Relaxed structures from a DFT study of Ge on W's site at the top of the slip by 1/2[11-1] on (112) in W (Im-3m)

They can include metastable forms and reference structures, such as a clean host or a free molecule. Learned potentials proposed many of the starting structures, and made any amorphous part.

A guest at one site (GeW101), relaxed in r2SCAN with the slip held:
102
Lattice="0 -8.9631 0 8.2331 4.4815 0 0.6495 -2.2408 22.1807" pbc="T T T"
W 6.403 -2.241 0.55
W 0.915 -6.723 0.551
W 3.658 -6.722 0.552
W 0.915 -2.241 0.551
W 3.659 -2.241 0.552
W 6.405 2.242 0.551
W 1.828 -4.481 1.847
W 4.576 -4.482 1.849
W 7.317 -4.482 1.847
W 1.83 -0.001 1.848
W 4.574 0 1.845
W 7.318 0 1.846
W 2.745 -6.722 3.143
W 2.745 -2.241 3.142
W 5.489 -2.239 3.144
W 8.233 -2.241 3.141
W 5.488 2.24 3.144
W 8.232 2.24 3.141
W 0.916 -8.963 4.435
W 0.915 -4.482 4.441
W 3.656 -4.482 4.436
W 6.406 -4.482 4.444
W 3.659 0.001 4.433
W 6.403 0 4.436
W 1.83 -6.719 5.735
W 4.574 -6.722 5.735
W 1.829 -2.243 5.735
W 4.574 -2.241 5.734
W 7.319 -2.242 5.729
W 7.319 2.241 5.73
W 2.746 -4.481 7.021
W 5.471 -4.481 7.012
W 8.234 -4.481 7.02
W 2.753 -0.001 7.015
W 5.495 -0.001 7.01
W 8.233 0 7.013
W 0.924 -6.722 8.325
W 3.653 -6.737 8.336
W 0.92 -2.241 8.325
W 3.648 -2.226 8.334
W 6.405 -2.247 8.309
W 6.404 2.248 8.309
Ge 1.805 -8.963 9.509
W 1.851 -4.483 9.596
W 4.592 -4.48 9.604
W 7.272 -4.479 9.592
W 4.639 -0.002 9.586
W 7.284 -0.001 9.596
W 1.543 -6.779 11.048
W 1.544 -2.187 11.047
W 4.323 -6.691 11.116
W 4.329 -2.271 11.115
W 7.053 -2.244 11.097
W 7.059 2.246 11.098
W 2.476 -8.964 12.315
W 2.48 -4.481 12.373
W 5.226 -4.481 12.397
W 7.945 -4.482 12.422
W 5.215 0.001 12.362
W 7.999 0.001 12.367
W 0.654 -6.724 13.668
W 3.39 -6.722 13.674
W 6.137 -6.731 13.686
W 0.654 -2.239 13.669
W 3.391 -2.241 13.674
W 6.137 -2.232 13.687
W 4.3 0 14.943
W 1.565 -8.963 14.952
W 1.567 -4.481 14.952
W 4.309 -4.482 14.962
W 7.054 -4.481 14.968
W 7.057 0 14.951
W 2.478 -6.722 16.25
W 2.479 -2.241 16.249
W 5.223 -6.724 16.254
W 5.223 -2.239 16.254
W 7.969 -2.239 16.256
W 7.969 2.239 16.256
W 0.651 -8.963 17.547
W 3.394 -8.963 17.547
W 0.65 -4.481 17.547
W 3.393 -4.481 17.548
W 6.138 0 17.546
W 6.138 -4.482 17.553
W 1.564 -6.723 18.844
W 4.308 -6.723 18.844
W 7.054 -6.722 18.845
W 1.564 -2.24 18.844
W 4.309 -2.24 18.844
W 7.053 -2.241 18.845
W 2.479 -8.962 20.139
W 2.479 -4.482 20.14
W 5.222 -4.483 20.139
W 7.968 -4.482 20.141
W 5.224 0.001 20.139
W 7.968 0 20.139
W 0.65 -6.722 21.436
W 3.394 -6.722 21.436
W 6.137 -6.723 21.435
W 0.651 -2.241 21.436
W 3.393 -2.24 21.435
W 6.137 -2.241 21.436

A guest at one site (GeW101), relaxed in r2SCAN with the slip held:
102
Lattice="0 -8.9631 0 8.2331 4.4815 0 0.6495 -2.2408 22.1807" pbc="T T T"
W 3.659 -6.722 0.548
W 0.916 -6.723 0.553
W 0.913 -2.24 0.551
W 3.66 -2.241 0.551
W 6.402 -2.241 0.55
W 6.404 2.242 0.552
W 1.83 -4.482 1.845
W 4.573 -4.483 1.844
W 7.319 -4.481 1.844
W 1.83 0 1.845
W 4.573 0.001 1.845
W 7.319 -0.001 1.844
W 2.742 -6.722 3.143
W 2.743 -2.241 3.137
W 5.495 -2.241 3.148
W 8.231 -2.24 3.138
W 5.489 2.241 3.14
W 8.233 2.24 3.142
W 0.914 -8.967 4.435
W 0.914 -4.478 4.435
W 3.662 -4.479 4.427
W 6.401 -4.48 4.431
W 3.663 -0.003 4.428
W 6.401 -0.001 4.43
W 1.834 -6.723 5.716
W 4.577 -6.722 5.726
W 1.835 -2.24 5.725
W 4.558 -2.24 5.728
W 7.311 2.241 5.725
W 7.329 -2.242 5.75
W 2.744 -4.496 7.008
W 5.491 -4.476 7.003
W 8.231 -4.488 7.006
W 2.744 0.014 7.008
W 5.492 -0.005 7.003
W 8.231 0.007 7.006
Ge 0.937 -6.722 8.326
W 3.697 -6.722 8.303
W 0.911 -2.24 8.301
W 3.662 -2.243 8.309
W 6.352 -2.24 8.308
W 6.396 2.241 8.307
W 1.848 -8.993 9.59
W 1.842 -4.454 9.591
W 4.56 -4.48 9.602
W 7.316 -4.449 9.574
W 4.562 -0.001 9.601
W 7.314 -0.031 9.575
W 1.571 -6.722 11.041
W 4.3 -6.724 11.105
W 1.58 -2.241 11.104
W 4.313 -2.24 11.098
W 7.013 -2.238 11.129
W 7.075 2.239 11.07
W 2.475 -8.959 12.374
W 2.478 -4.487 12.373
W 5.225 -4.49 12.39
W 7.97 -4.48 12.381
W 5.224 0.009 12.39
W 7.969 0 12.383
W 0.652 -6.722 13.669
W 3.386 -6.722 13.669
W 6.143 -6.722 13.676
W 0.652 -2.242 13.682
W 3.394 -2.241 13.683
W 6.136 -2.241 13.685
W 1.563 -8.961 14.961
W 1.564 -4.483 14.962
W 4.308 -4.482 14.962
W 7.055 -4.483 14.963
W 4.307 0.001 14.962
W 7.054 0 14.964
W 2.478 -6.721 16.253
W 5.223 -6.722 16.253
W 2.48 -2.24 16.254
W 5.224 -2.242 16.257
W 7.968 -2.241 16.255
W 7.968 2.241 16.256
W 0.65 -8.963 17.551
W 3.394 -8.963 17.552
W 0.649 -4.481 17.551
W 3.394 -4.482 17.552
W 6.138 -4.482 17.552
W 6.138 0.001 17.552
W 1.565 -6.722 18.845
W 4.308 -6.722 18.846
W 7.052 -6.723 18.845
W 1.565 -2.241 18.845
W 4.309 -2.241 18.846
W 7.054 -2.24 18.846
W 2.478 -8.963 20.14
W 2.479 -4.482 20.142
W 5.223 -4.482 20.141
W 7.969 -4.482 20.142
W 5.223 0 20.143
W 7.968 0 20.141
W 0.649 -6.723 21.437
W 3.393 -6.722 21.435
W 6.14 -6.722 21.435
W 0.65 -2.241 21.436
W 3.394 -2.242 21.435
W 6.138 -2.241 21.435

A guest at one site (GeW101), relaxed in r2SCAN with the slip held:
102
Lattice="0 -8.9631 0 8.2331 4.4815 0 0.6495 -2.2408 22.1807" pbc="T T T"
W 0.915 -2.24 0.55
W 0.916 -6.722 0.55
W 3.661 -6.722 0.552
W 3.66 -2.241 0.552
W 6.402 -2.239 0.551
W 6.402 2.238 0.551
W 1.829 -4.481 1.846
W 4.574 -4.482 1.844
W 1.827 0 1.839
W 4.572 0 1.849
W 7.318 0 1.848
W 7.324 -4.481 1.854
W 2.744 -6.72 3.137
W 2.745 -2.244 3.137
W 5.493 -2.245 3.135
W 8.229 -2.243 3.132
W 5.493 2.244 3.135
W 8.229 2.244 3.132
W 0.913 -4.481 4.433
W 3.666 -4.482 4.43
W 6.385 -4.481 4.438
W 3.664 0 4.41
W 6.407 0 4.432
W 0.92 -8.964 4.452
W 1.825 -6.695 5.71
W 4.572 -6.739 5.738
W 1.827 -2.266 5.71
W 4.571 -2.225 5.737
W 7.325 -2.242 5.724
W 7.324 2.242 5.724
W 2.747 -4.481 7.008
W 5.493 -4.481 7.008
W 8.203 -4.482 6.995
Ge 2.745 0 6.992
W 5.517 0 7.009
W 8.228 0 7.008
W 0.919 -6.731 8.282
W 3.662 -6.702 8.318
W 3.663 -2.261 8.319
W 0.915 -2.233 8.284
W 6.398 -2.236 8.312
W 6.398 2.237 8.313
W 1.826 -8.962 9.576
W 1.82 -4.484 9.597
W 4.598 -4.482 9.589
W 7.337 -4.478 9.594
W 4.531 -0.001 9.571
W 7.331 -0.001 9.592
W 1.562 -6.732 11.089
W 4.314 -6.724 11.095
W 1.569 -2.234 11.089
W 4.316 -2.24 11.097
W 7.047 -2.248 11.104
W 7.045 2.251 11.101
W 2.476 -8.964 12.372
W 2.48 -4.482 12.381
W 5.22 -4.482 12.39
W 7.968 -4.482 12.389
W 5.224 0.002 12.367
W 7.973 0 12.381
W 0.649 -6.723 13.681
W 3.393 -6.724 13.679
W 6.138 -6.724 13.685
W 0.649 -2.241 13.68
W 3.395 -2.238 13.679
W 6.138 -2.24 13.685
W 1.564 -8.963 14.964
W 1.566 -4.481 14.963
W 4.309 -4.482 14.966
W 7.053 -4.482 14.965
W 4.307 0 14.963
W 7.052 0.001 14.961
W 2.478 -6.722 16.257
W 5.223 -6.722 16.257
W 2.478 -2.242 16.258
W 5.224 -2.24 16.258
W 7.968 -2.24 16.259
W 7.969 2.24 16.259
W 0.65 -8.963 17.553
W 3.394 -8.962 17.551
W 0.649 -4.482 17.551
W 3.394 -4.482 17.552
W 6.138 -4.483 17.553
W 6.139 0 17.553
W 1.565 -6.722 18.847
W 4.308 -6.723 18.847
W 7.053 -6.723 18.847
W 1.565 -2.24 18.847
W 4.308 -2.24 18.846
W 7.052 -2.241 18.848
W 2.479 -8.964 20.143
W 2.479 -4.481 20.142
W 5.223 -4.482 20.141
W 7.968 -4.482 20.143
W 5.223 0.001 20.141
W 7.969 0.001 20.142
W 0.649 -6.722 21.438
W 3.393 -6.722 21.437
W 6.139 -6.722 21.439
W 0.647 -2.241 21.438
W 3.395 -2.241 21.44
W 6.139 -2.241 21.436

A guest at one site (GeW101), relaxed in r2SCAN with the slip held:
102
Lattice="0 -8.9631 0 8.2331 4.4815 0 0.6495 -2.2408 22.1807" pbc="T T T"
W 3.684 -6.723 0.548
W 0.914 -2.241 0.548
W 3.669 -2.241 0.544
W 6.379 -2.24 0.548
Ge 0.915 -6.722 0.552
W 6.394 2.241 0.551
W 1.834 -4.457 1.849
W 4.565 -4.483 1.843
W 7.322 -4.465 1.831
W 1.835 -0.025 1.849
W 4.565 0.001 1.843
W 7.322 -0.016 1.831
W 2.735 -6.722 3.116
W 2.746 -2.24 3.13
W 5.485 -2.241 3.132
W 5.508 2.241 3.127
W 8.228 2.24 3.134
W 8.229 -2.24 3.153
W 0.915 -8.966 4.425
W 0.916 -4.478 4.425
W 3.662 -4.485 4.429
W 6.4 -4.485 4.427
W 3.662 0.003 4.429
W 6.4 0.003 4.427
W 1.833 -6.723 5.724
W 4.568 -6.722 5.71
W 1.831 -2.241 5.716
W 4.574 -2.241 5.715
W 7.32 -2.241 5.713
W 7.318 2.241 5.72
W 2.744 -4.482 6.999
W 5.489 -4.479 6.999
W 8.232 -4.481 6.998
W 2.744 0 7
W 5.49 -0.002 6.999
W 8.233 -0.001 6.998
W 0.914 -6.722 8.294
W 3.663 -6.722 8.298
W 0.914 -2.241 8.299
W 3.658 -2.241 8.3
W 6.403 -2.24 8.302
W 6.403 2.24 8.296
W 1.83 -8.962 9.587
W 1.829 -4.481 9.588
W 4.572 -4.482 9.589
W 7.318 -4.482 9.591
W 4.576 -0.001 9.59
W 7.318 0.002 9.589
W 1.562 -6.721 11.097
W 4.306 -6.721 11.097
W 1.567 -2.241 11.097
W 4.311 -2.242 11.096
W 7.052 -2.24 11.099
W 7.054 2.239 11.096
W 2.479 -8.963 12.384
W 2.479 -4.481 12.388
W 5.224 -4.482 12.387
W 7.969 -4.482 12.388
W 5.221 0 12.389
W 7.969 0.001 12.389
W 0.649 -6.723 13.688
W 3.394 -6.721 13.686
W 6.138 -6.722 13.687
W 0.649 -2.24 13.687
W 3.394 -2.243 13.686
W 6.138 -2.241 13.687
W 1.567 -8.963 14.97
W 1.563 -4.482 14.968
W 4.31 -4.481 14.97
W 7.052 -4.481 14.97
W 4.309 0 14.966
W 7.052 0 14.968
W 2.48 -6.723 16.265
W 5.222 -6.724 16.264
W 2.479 -2.241 16.264
W 5.222 -2.239 16.264
W 7.968 -2.241 16.262
W 7.969 2.242 16.262
W 0.646 -8.963 17.552
W 3.392 -8.963 17.561
W 0.649 -4.481 17.56
W 3.393 -4.482 17.556
W 6.144 -4.482 17.566
W 6.139 0 17.561
W 4.312 -6.719 18.847
W 7.05 -6.719 18.846
W 4.312 -2.244 18.847
W 7.05 -2.244 18.846
W 1.564 -6.718 18.851
W 1.563 -2.245 18.851
W 2.482 -8.963 20.123
W 2.486 -4.481 20.141
W 5.205 -4.481 20.149
W 5.227 0 20.143
W 7.966 0 20.147
W 7.975 -4.481 20.159
W 0.646 -6.7 21.428
W 3.39 -6.739 21.445
W 6.146 -6.721 21.432
W 0.646 -2.263 21.427
W 3.389 -2.224 21.445
W 6.146 -2.241 21.432

A guest at one site (GeW101), relaxed in r2SCAN with the slip held:
102
Lattice="0 -8.9631 0 8.2331 4.4815 0 0.6495 -2.2408 22.1807" pbc="T T T"
W 6.407 -2.223 0.537
W 6.408 2.225 0.537
W 0.92 -6.747 0.556
W 3.651 -6.721 0.55
W 0.919 -2.218 0.556
W 3.651 -2.242 0.55
W 1.822 -4.482 1.823
W 4.594 -4.481 1.833
W 7.312 -4.482 1.84
W 1.831 0 1.836
W 4.57 0 1.839
W 7.315 0 1.859
W 2.748 -6.719 3.136
W 2.748 -2.244 3.136
W 5.485 -2.245 3.135
W 8.233 -2.245 3.132
W 5.485 2.244 3.135
W 8.234 2.246 3.132
W 0.916 -8.963 4.422
W 0.917 -4.482 4.43
W 3.653 -4.481 4.415
W 6.404 -4.481 4.426
W 3.659 0 4.421
W 6.406 0 4.42
W 1.829 -6.722 5.72
W 4.575 -6.724 5.719
W 1.829 -2.242 5.72
W 4.575 -2.239 5.719
W 7.318 -2.241 5.719
W 7.318 2.241 5.719
W 2.747 -4.482 6.998
W 5.488 -4.482 6.998
W 8.234 -4.482 7
W 2.745 0 7
W 5.489 0.001 7.002
W 8.23 0 6.998
W 0.915 -6.723 8.299
W 3.659 -6.721 8.302
W 0.916 -2.241 8.3
W 3.658 -2.242 8.301
W 6.403 -2.242 8.302
W 6.403 2.243 8.302
W 1.831 -8.964 9.589
W 1.827 -4.482 9.589
W 4.571 -4.48 9.59
W 7.319 -4.481 9.589
W 4.576 -0.001 9.588
W 7.32 0.001 9.591
W 1.563 -6.723 11.097
W 4.306 -6.721 11.1
W 1.564 -2.241 11.099
W 4.312 -2.242 11.098
W 7.056 -2.24 11.099
W 7.051 2.242 11.099
W 2.479 -8.965 12.387
W 2.479 -4.481 12.386
W 5.224 -4.48 12.387
W 7.967 -4.481 12.389
W 5.224 -0.001 12.386
W 7.968 0 12.389
W 0.653 -6.722 13.69
W 3.394 -6.723 13.686
W 6.138 -6.723 13.688
W 0.648 -2.241 13.688
W 3.394 -2.241 13.691
W 6.136 -2.24 13.69
W 1.565 -8.963 14.97
W 1.565 -4.482 14.97
W 4.308 -4.484 14.97
W 7.053 -4.481 14.968
W 4.308 0.002 14.969
W 7.054 -0.001 14.968
W 2.476 -6.722 16.268
W 5.224 -6.722 16.267
W 2.479 -2.241 16.263
W 5.229 -2.241 16.273
W 7.965 -2.241 16.258
W 7.966 2.241 16.266
W 0.649 -8.968 17.556
W 3.398 -8.966 17.554
W 0.649 -4.478 17.556
W 3.398 -4.477 17.554
W 6.135 -4.478 17.553
W 6.135 -0.003 17.553
W 1.567 -6.722 18.829
W 4.313 -6.723 18.849
W 1.57 -2.24 18.848
W 7.052 -6.723 18.853
W 4.288 -2.241 18.855
W 7.061 -2.24 18.865
W 5.232 -4.48 20.138
W 7.964 -4.505 20.133
W 5.232 -0.002 20.138
W 7.963 0.024 20.133
W 2.475 -8.947 20.151
W 2.475 -4.499 20.151
Ge 0.649 -6.722 21.434
W 3.419 -6.723 21.434
W 6.128 -6.722 21.438
W 0.649 -2.241 21.434
W 3.404 -2.241 21.431
W 6.113 -2.24 21.435
